Relaxed structures from a DFT study of Al on Si's site next to interstitial Co in Si (Fd-3m)

They can include metastable forms, forms that only their symmetry keeps from distorting, and reference structures, such as a clean host or a free molecule. Many lattices were held, and may come from another functional. Learned potentials proposed many of the starting structures, and made any amorphous part.

A supercell with the defect (1 Al, 1 Co and 215 Si atoms, net moment 2 μB), relaxed in HSE06:
217
Lattice="16.3327 0 0 0 0 16.3327 0 -16.3327 0" pbc="T T T"
Si 0.684 -15.653 0.682
Si 6.126 -15.655 0.685
Si 11.569 -15.654 0.683
Si 3.405 -12.933 0.683
Si 8.858 -12.928 0.692
Si 14.292 -12.931 0.682
Si 0.682 -10.208 0.682
Si 6.128 -10.206 0.686
Si 11.571 -10.208 0.68
Si 3.405 -7.485 0.684
Si 8.849 -7.487 0.682
Si 14.292 -7.487 0.681
Si 0.679 -4.775 0.692
Si 6.127 -4.766 0.683
Si 11.571 -4.765 0.682
Si 3.405 -2.042 0.685
Si 8.85 -2.043 0.683
Si 14.289 -2.045 0.686
Si 4.765 -14.292 2.045
Si 10.212 -14.293 2.043
Si 15.655 -14.291 2.042
Si 2.043 -11.57 2.042
Si 7.488 -11.569 2.044
Si 12.931 -11.569 2.04
Si 4.766 -8.847 2.044
Si 10.21 -8.848 2.042
Si 15.653 -8.847 2.041
Si 2.045 -6.127 2.044
Si 7.488 -6.127 2.043
Si 12.932 -6.125 2.042
Si 4.769 -3.403 2.044
Si 10.211 -3.404 2.043
Si 15.654 -3.403 2.044
Si 2.044 -0.681 2.044
Si 7.489 -0.684 2.044
Si 12.931 -0.681 2.044
Si 3.404 -15.653 3.406
Si 8.852 -15.654 3.401
Si 14.293 -15.654 3.404
Si 0.682 -12.931 3.405
Si 6.127 -12.931 3.405
Si 11.564 -12.929 3.397
Si 3.405 -10.21 3.404
Si 8.847 -10.208 3.404
Si 14.291 -10.207 3.4
Si 0.68 -7.481 3.398
Si 6.127 -7.488 3.404
Si 11.57 -7.487 3.403
Si 3.405 -4.768 3.402
Si 8.849 -4.766 3.404
Si 14.292 -4.764 3.404
Si 0.682 -2.043 3.405
Si 6.127 -2.043 3.406
Si 11.571 -2.043 3.405
Si 12.918 -14.291 4.75
Si 2.043 -14.292 4.767
Si 7.495 -14.293 4.758
Si 4.763 -11.574 4.768
Si 10.208 -11.569 4.763
Si 15.651 -11.566 4.76
Si 2.043 -8.834 4.75
Si 7.486 -8.848 4.765
Si 12.931 -8.847 4.763
Si 4.766 -6.128 4.764
Si 10.21 -6.126 4.764
Si 15.653 -6.124 4.763
Si 2.045 -3.409 4.759
Si 7.489 -3.404 4.764
Si 12.933 -3.402 4.765
Si 4.766 -0.682 4.765
Si 10.212 -0.682 4.764
Si 15.658 -0.678 4.768
Si 0.685 -15.651 6.133
Si 11.572 -15.654 6.127
Si 6.133 -15.648 6.117
Si 3.401 -12.934 6.134
Si 8.849 -12.931 6.125
Si 14.268 -12.929 6.101
Si 0.681 -10.185 6.102
Si 6.123 -10.21 6.127
Si 11.567 -10.207 6.123
Si 3.405 -7.487 6.127
Si 8.847 -7.487 6.125
Si 14.291 -7.484 6.124
Si 0.682 -4.765 6.125
Si 6.128 -4.769 6.123
Si 11.571 -4.764 6.125
Si 3.4 -2.048 6.118
Si 8.852 -2.045 6.123
Si 14.293 -2.041 6.126
Si 4.777 -14.3 7.485
Si 10.211 -14.291 7.487
Si 15.622 -14.281 7.454
Si 7.489 -11.569 7.485
Si 12.927 -11.566 7.482
Si 2.033 -11.539 7.456
Si 4.763 -8.852 7.491
Si 10.208 -8.846 7.485
Si 15.651 -8.843 7.483
Si 2.043 -6.126 7.487
Si 7.488 -6.128 7.486
Si 12.931 -6.123 7.485
Si 4.762 -3.41 7.479
Si 10.212 -3.403 7.486
Si 15.653 -3.404 7.485
Si 2.052 -0.692 7.486
Si 7.495 -0.677 7.479
Si 12.937 -0.678 7.49
Si 3.445 -15.694 8.826
Si 8.85 -15.653 8.849
Si 6.124 -12.927 8.844
Si 11.572 -12.931 8.848
Si 0.588 -12.84 8.757
Si 8.849 -10.208 8.848
Si 14.268 -10.185 8.846
Si 0.682 -7.489 8.848
Si 6.127 -7.489 8.848
Si 11.564 -7.48 8.845
Si 3.405 -4.766 8.85
Si 8.858 -4.775 8.845
Si 14.292 -4.765 8.848
Si 6.172 -2.089 8.828
Si 0.678 -2.041 8.844
Si 11.572 -2.043 8.847
Si 14.301 -15.651 8.851
Si 3.401 -10.217 8.851
Al 1.967 -14.208 10.125
Si 7.486 -14.284 10.201
Si 12.935 -14.291 10.208
Si 4.777 -11.569 10.217
Si 10.211 -11.57 10.207
Si 15.622 -11.537 10.198
Si 2.043 -8.851 10.208
Si 7.495 -8.841 10.209
Si 12.918 -8.833 10.208
Si 4.766 -6.128 10.209
Si 10.212 -6.127 10.21
Si 15.655 -6.126 10.207
Si 2.037 -3.401 10.201
Si 7.51 -3.425 10.216
Si 12.927 -3.409 10.209
Si 4.815 -0.729 10.164
Si 10.212 -0.681 10.209
Si 15.656 -0.691 10.217
Co 3.361 -15.611 11.528
Si 0.665 -15.693 11.61
Si 6.135 -15.651 11.568
Si 11.573 -15.653 11.569
Si 3.446 -12.91 11.611
Si 8.85 -12.933 11.57
Si 14.301 -12.934 11.567
Si 0.685 -10.217 11.567
Si 6.133 -10.2 11.565
Si 11.571 -10.21 11.57
Si 3.404 -7.49 11.57
Si 8.852 -7.484 11.571
Si 14.293 -7.487 11.57
Si 0.684 -4.766 11.57
Si 6.126 -4.769 11.572
Si 11.569 -4.767 11.57
Si 3.402 -2.05 11.57
Si 8.852 -2.042 11.571
Si 14.286 -2.047 11.565
Si 10.212 -14.292 12.93
Si 15.656 -14.3 12.94
Si 2.052 -11.57 12.941
Si 7.495 -11.563 12.926
Si 12.937 -11.574 12.928
Si 15.658 -8.851 12.928
Si 4.766 -8.849 12.931
Si 10.212 -8.848 12.931
Si 2.044 -6.128 12.93
Si 7.489 -6.127 12.933
Si 12.931 -6.128 12.931
Si 4.771 -3.401 12.935
Si 10.212 -3.403 12.933
Si 15.646 -3.411 12.927
Si 7.485 -0.686 12.935
Si 12.934 -0.681 12.93
Si 4.815 -14.247 12.979
Si 1.997 -0.733 12.982
Si 3.402 -15.653 14.299
Si 8.852 -15.655 14.291
Si 14.286 -15.648 14.297
Si 0.679 -12.927 14.29
Si 6.172 -12.912 14.338
Si 11.572 -12.931 14.292
Si 3.4 -10.201 14.298
Si 8.852 -10.207 14.294
Si 14.293 -10.209 14.29
Si 0.682 -7.488 14.292
Si 6.127 -7.489 14.293
Si 11.571 -7.488 14.293
Si 3.405 -4.768 14.291
Si 8.85 -4.766 14.292
Si 14.289 -4.769 14.294
Si 0.659 -2.09 14.34
Si 6.131 -2.048 14.297
Si 11.574 -2.043 14.292
Si 2.037 -14.285 15.65
Si 7.51 -14.299 15.674
Si 12.927 -14.292 15.658
Si 4.762 -11.562 15.66
Si 10.212 -11.569 15.652
Si 15.653 -11.568 15.653
Si 2.044 -8.842 15.658
Si 7.489 -8.848 15.654
Si 12.933 -8.848 15.651
Si 4.769 -6.127 15.653
Si 10.211 -6.127 15.653
Si 15.654 -6.128 15.653
Si 2.05 -3.425 15.675
Si 7.492 -3.408 15.657
Si 12.932 -3.404 15.654
Si 4.771 -0.686 15.65
Si 10.212 -0.684 15.652
Si 15.646 -0.677 15.661
